Relaxed structures from a DFT study of CCHCHCCCH2CH2CO adsorbed on Ru(0001)

They can include metastable forms and reference structures, such as a clean host or a free molecule. Learned potentials proposed many of the starting structures, and made any amorphous part.

A slab (C8H6ORu64), relaxed in rev-vdW-DF2 with the first 32 atoms held:
79
Lattice="10.8425 0 0 -5.4212 9.3898 0 0 0 22.5" pbc="T T F"
Ru 0 1.565 6
Ru 2.711 1.565 6
Ru 5.421 1.565 6
Ru 8.132 1.565 6
Ru -1.355 3.912 6
Ru 1.355 3.912 6
Ru 4.066 3.912 6
Ru 6.777 3.912 6
Ru -2.711 6.26 6
Ru 0 6.26 6
Ru 2.711 6.26 6
Ru 5.421 6.26 6
Ru -4.066 8.607 6
Ru -1.355 8.607 6
Ru 1.355 8.607 6
Ru 4.066 8.607 6
Ru 1.355 0.783 8.138
Ru 4.066 0.783 8.138
Ru 6.777 0.783 8.138
Ru 9.487 0.783 8.138
Ru 0 3.13 8.138
Ru 2.711 3.13 8.138
Ru 5.421 3.13 8.138
Ru 8.132 3.13 8.138
Ru -1.355 5.477 8.138
Ru 1.355 5.477 8.138
Ru 4.066 5.477 8.138
Ru 6.777 5.477 8.138
Ru -2.711 7.825 8.138
Ru 0 7.825 8.138
Ru 2.711 7.825 8.138
Ru 5.421 7.825 8.138
Ru 5.437 6.239 10.237
Ru -4.039 8.602 10.238
Ru 4.077 8.597 10.235
Ru -0.009 1.566 10.27
Ru 2.718 1.563 10.278
Ru 5.435 1.573 10.275
Ru 8.142 1.555 10.265
Ru -1.348 3.908 10.267
Ru 1.369 3.912 10.274
Ru 4.066 3.921 10.254
Ru 6.777 3.904 10.281
Ru -2.704 6.263 10.277
Ru 0.002 6.26 10.275
Ru 2.724 6.269 10.273
Ru -1.352 8.603 10.286
Ru 1.364 8.608 10.272
Ru 4.109 0.775 12.319
Ru 6.759 0.798 12.323
Ru 2.721 3.124 12.343
Ru 5.452 3.141 12.32
Ru 8.152 3.122 12.326
Ru -0.01 3.161 12.323
Ru 6.819 5.409 12.327
Ru -1.366 5.488 12.331
Ru 1.313 5.485 12.325
Ru 0.002 7.822 12.335
Ru 1.342 0.839 12.35
Ru 9.493 0.817 12.416
Ru 5.458 7.744 12.39
Ru -2.644 7.821 12.434
Ru 2.66 7.815 12.407
Ru 4.03 5.504 12.568
C -4.025 8.621 13.634
C 4.145 8.561 13.779
C 4.097 7.13 13.999
C 3.873 4.486 14.286
O 3.231 3.399 14.402
C 0.812 0.221 14.492
C 10.189 0.269 14.508
H 1.388 0.772 15.243
H 9.661 0.847 15.272
C 4.145 6.648 15.436
H 5.529 4.975 15.508
C 4.439 5.149 15.523
H 3.155 6.858 15.879
H 4.883 7.241 16.003
H 4.03 4.682 16.432

A slab (C8H6ORu64), relaxed in rev-vdW-DF2 with the first 32 atoms held:
79
Lattice="10.8425 0 0 -5.4212 9.3898 0 0 0 22.5" pbc="T T F"
Ru 0 1.565 6
Ru 2.711 1.565 6
Ru 5.421 1.565 6
Ru 8.132 1.565 6
Ru -1.355 3.912 6
Ru 1.355 3.912 6
Ru 4.066 3.912 6
Ru 6.777 3.912 6
Ru -2.711 6.26 6
Ru 0 6.26 6
Ru 2.711 6.26 6
Ru 5.421 6.26 6
Ru -4.066 8.607 6
Ru -1.355 8.607 6
Ru 1.355 8.607 6
Ru 4.066 8.607 6
Ru 1.355 0.783 8.138
Ru 4.066 0.783 8.138
Ru 6.777 0.783 8.138
Ru 9.487 0.783 8.138
Ru 0 3.13 8.138
Ru 2.711 3.13 8.138
Ru 5.421 3.13 8.138
Ru 8.132 3.13 8.138
Ru -1.355 5.477 8.138
Ru 1.355 5.477 8.138
Ru 4.066 5.477 8.138
Ru 6.777 5.477 8.138
Ru -2.711 7.825 8.138
Ru 0 7.825 8.138
Ru 2.711 7.825 8.138
Ru 5.421 7.825 8.138
Ru 1.364 3.904 10.249
Ru 2.743 6.268 10.225
Ru 8.141 1.546 10.274
Ru 0.002 1.552 10.254
Ru 2.714 1.551 10.258
Ru 5.425 1.56 10.268
Ru -1.347 3.914 10.258
Ru 4.068 3.92 10.268
Ru 6.792 3.916 10.294
Ru 5.423 6.244 10.27
Ru -2.7 6.255 10.269
Ru 0.002 6.262 10.253
Ru -4.049 8.607 10.278
Ru -1.354 8.608 10.264
Ru 1.367 8.597 10.274
Ru 4.06 8.599 10.288
Ru 9.482 0.736 12.335
Ru 1.332 0.83 12.32
Ru 4.071 0.792 12.32
Ru 6.774 0.764 12.33
Ru 2.719 3.071 12.321
Ru 5.39 3.145 12.334
Ru 8.102 3.083 12.337
Ru -0.018 7.882 12.319
Ru 5.427 7.869 12.322
Ru 0.017 3.116 12.393
Ru 1.304 5.43 12.351
Ru 4.114 5.442 12.412
Ru 6.764 5.416 12.409
Ru -2.722 7.845 12.351
Ru 2.698 7.888 12.409
Ru -1.337 5.504 12.526
C 2.695 6.253 13.624
C -0.69 4.161 14.042
C -2.743 5.893 14.072
C 0.416 5.015 14.169
O -3.016 7.161 14.274
H 8.413 3.015 14.635
C -1.757 3.808 15.049
C 2.331 6.163 15.016
C -2.566 5.071 15.347
C 1.134 5.546 15.3
H 7.293 4.84 15.791
H 2.986 6.567 15.794
H -1.329 3.364 15.966
H -2.023 5.717 16.059
H 0.781 5.407 16.327

A slab (C8H6ORu64), relaxed in rev-vdW-DF2 with the first 32 atoms held:
79
Lattice="10.8425 0 0 -5.4212 9.3898 0 0 0 22.5" pbc="T T F"
Ru 0 1.565 6
Ru 2.711 1.565 6
Ru 5.421 1.565 6
Ru 8.132 1.565 6
Ru -1.355 3.912 6
Ru 1.355 3.912 6
Ru 4.066 3.912 6
Ru 6.777 3.912 6
Ru -2.711 6.26 6
Ru 0 6.26 6
Ru 2.711 6.26 6
Ru 5.421 6.26 6
Ru -4.066 8.607 6
Ru -1.355 8.607 6
Ru 1.355 8.607 6
Ru 4.066 8.607 6
Ru 1.355 0.783 8.138
Ru 4.066 0.783 8.138
Ru 6.777 0.783 8.138
Ru 9.487 0.783 8.138
Ru 0 3.13 8.138
Ru 2.711 3.13 8.138
Ru 5.421 3.13 8.138
Ru 8.132 3.13 8.138
Ru -1.355 5.477 8.138
Ru 1.355 5.477 8.138
Ru 4.066 5.477 8.138
Ru 6.777 5.477 8.138
Ru -2.711 7.825 8.138
Ru 0 7.825 8.138
Ru 2.711 7.825 8.138
Ru 5.421 7.825 8.138
Ru 5.417 1.557 10.232
Ru 4.07 8.605 10.247
Ru -0.004 1.536 10.275
Ru 8.136 1.546 10.266
Ru 2.715 1.558 10.28
Ru -1.346 3.91 10.264
Ru 1.364 3.913 10.283
Ru 4.074 3.904 10.27
Ru 6.781 3.911 10.266
Ru -2.7 6.257 10.255
Ru 0.002 6.273 10.255
Ru 2.729 6.258 10.278
Ru 5.43 6.253 10.266
Ru -4.069 8.61 10.28
Ru -1.341 8.601 10.262
Ru 1.354 8.604 10.263
Ru 1.4 0.742 12.325
Ru 4.087 0.772 12.332
Ru 0.041 3.095 12.319
Ru 2.76 3.119 12.319
Ru 5.441 3.105 12.321
Ru 8.1 3.174 12.323
Ru 4.108 5.459 12.325
Ru 6.788 5.485 12.327
Ru -2.716 7.84 12.324
Ru 5.441 7.813 12.323
Ru 6.793 0.82 12.406
Ru -1.453 5.412 12.376
Ru 1.424 5.427 12.385
Ru 2.767 7.81 12.4
Ru 9.536 0.824 12.468
Ru 0.009 7.844 12.51
C -0.16 6.14 13.614
C 1.456 8.058 14.025
C 2.027 9.341 14.111
C -1.045 1.819 14.209
O -0.094 2.657 14.377
C 0.868 5.784 14.543
C 1.797 6.844 14.707
H 0.862 4.875 15.148
H 8.106 2.562 15.2
C 8.061 0.412 15.406
C 8.815 1.723 15.356
H 2.656 6.771 15.384
H 3.311 9.005 15.778
H 7.238 0.491 16.141
H 9.35 1.928 16.298

A slab (C8H6ORu64), relaxed in rev-vdW-DF2 with the first 32 atoms held:
79
Lattice="10.8425 0 0 -5.4212 9.3898 0 0 0 22.5" pbc="T T F"
Ru 0 1.565 6
Ru 2.711 1.565 6
Ru 5.421 1.565 6
Ru 8.132 1.565 6
Ru -1.355 3.912 6
Ru 1.355 3.912 6
Ru 4.066 3.912 6
Ru 6.777 3.912 6
Ru -2.711 6.26 6
Ru 0 6.26 6
Ru 2.711 6.26 6
Ru 5.421 6.26 6
Ru -4.066 8.607 6
Ru -1.355 8.607 6
Ru 1.355 8.607 6
Ru 4.066 8.607 6
Ru 1.355 0.783 8.138
Ru 4.066 0.783 8.138
Ru 6.777 0.783 8.138
Ru 9.487 0.783 8.138
Ru 0 3.13 8.138
Ru 2.711 3.13 8.138
Ru 5.421 3.13 8.138
Ru 8.132 3.13 8.138
Ru -1.355 5.477 8.138
Ru 1.355 5.477 8.138
Ru 4.066 5.477 8.138
Ru 6.777 5.477 8.138
Ru -2.711 7.825 8.138
Ru 0 7.825 8.138
Ru 2.711 7.825 8.138
Ru 5.421 7.825 8.138
Ru 8.141 1.57 10.238
Ru 1.339 3.912 10.25
Ru 4.067 8.597 10.247
Ru -0.008 1.55 10.257
Ru 2.716 1.566 10.287
Ru 5.431 1.561 10.25
Ru -1.331 3.904 10.269
Ru 4.064 3.897 10.277
Ru 6.767 3.929 10.26
Ru 0.007 6.24 10.272
Ru -2.703 6.261 10.275
Ru 2.713 6.258 10.28
Ru 5.429 6.256 10.273
Ru -4.059 8.606 10.273
Ru -1.346 8.611 10.276
Ru 1.354 8.596 10.254
Ru 1.419 0.764 12.336
Ru 2.688 3.112 12.322
Ru -1.372 5.502 12.322
Ru 4.099 5.493 12.316
Ru 6.775 5.519 12.327
Ru -2.697 7.838 12.333
Ru 0.005 7.794 12.32
Ru 2.721 7.825 12.327
Ru 5.416 7.827 12.32
Ru 6.855 0.698 12.361
Ru 4.014 0.753 12.439
Ru 9.454 0.762 12.423
Ru 5.431 3.188 12.375
Ru 8.131 3.235 12.362
Ru 1.365 5.476 12.354
Ru -0.003 3.123 12.616
C 5.478 1.466 13.585
C 8.462 1.95 13.973
C -0.972 1.917 14.098
C 0.769 3.807 14.334
O 1.437 4.891 14.387
C 5.979 2.461 14.474
C 7.416 2.675 14.603
H 0.637 0.998 15.187
H 5.333 2.936 15.22
C -0.157 1.745 15.355
H 7.723 3.417 15.352
C 0.473 3.109 15.647
H -0.781 1.389 16.192
H -0.239 3.764 16.183
H 1.385 3.055 16.265

A slab (C8H6ORu64), relaxed in rev-vdW-DF2 with the first 32 atoms held:
79
Lattice="10.8425 0 0 -5.4212 9.3898 0 0 0 22.5" pbc="T T F"
Ru 0 1.565 6
Ru 2.711 1.565 6
Ru 5.421 1.565 6
Ru 8.132 1.565 6
Ru -1.355 3.912 6
Ru 1.355 3.912 6
Ru 4.066 3.912 6
Ru 6.777 3.912 6
Ru -2.711 6.26 6
Ru 0 6.26 6
Ru 2.711 6.26 6
Ru 5.421 6.26 6
Ru -4.066 8.607 6
Ru -1.355 8.607 6
Ru 1.355 8.607 6
Ru 4.066 8.607 6
Ru 1.355 0.783 8.138
Ru 4.066 0.783 8.138
Ru 6.777 0.783 8.138
Ru 9.487 0.783 8.138
Ru 0 3.13 8.138
Ru 2.711 3.13 8.138
Ru 5.421 3.13 8.138
Ru 8.132 3.13 8.138
Ru -1.355 5.477 8.138
Ru 1.355 5.477 8.138
Ru 4.066 5.477 8.138
Ru 6.777 5.477 8.138
Ru -2.711 7.825 8.138
Ru 0 7.825 8.138
Ru 2.711 7.825 8.138
Ru 5.421 7.825 8.138
Ru 8.133 1.575 10.228
Ru 0.004 1.568 10.262
Ru 2.721 1.551 10.284
Ru 5.432 1.562 10.271
Ru -1.342 3.904 10.262
Ru 1.345 3.903 10.256
Ru 4.069 3.91 10.291
Ru 6.784 3.912 10.281
Ru 2.72 6.249 10.267
Ru -2.714 6.26 10.276
Ru 0.012 6.251 10.259
Ru 5.443 6.271 10.269
Ru -4.058 8.611 10.251
Ru -1.343 8.602 10.267
Ru 1.36 8.604 10.268
Ru 4.079 8.614 10.251
Ru 4.105 0.755 12.327
Ru 6.807 0.779 12.321
Ru 5.456 3.095 12.322
Ru 8.149 3.119 12.331
Ru -1.372 5.476 12.325
Ru 4.113 5.482 12.344
Ru 6.831 5.458 12.322
Ru -2.673 7.815 12.32
Ru 0.003 7.81 12.33
Ru 2.668 7.824 12.315
Ru 1.403 0.745 12.415
Ru 9.462 0.747 12.385
Ru 2.79 3.097 12.387
Ru 1.368 5.589 12.385
Ru 5.418 7.765 12.427
Ru -0.015 3.105 12.51
C 1.379 4.092 13.618
C 0.493 1.727 14.043
C 10.47 0.625 14.12
C 5.076 7.035 14.253
O 4.491 5.921 14.42
C 2.184 3.367 14.553
C 1.71 2.038 14.732
H 2.965 3.819 15.169
H 2.186 1.337 15.425
C 4.758 9.24 15.388
C 5.435 7.859 15.469
H -4.311 7.982 15.483
H 3.668 9.094 15.457
H 10.49 0.45 16.261
H 5.124 7.326 16.383
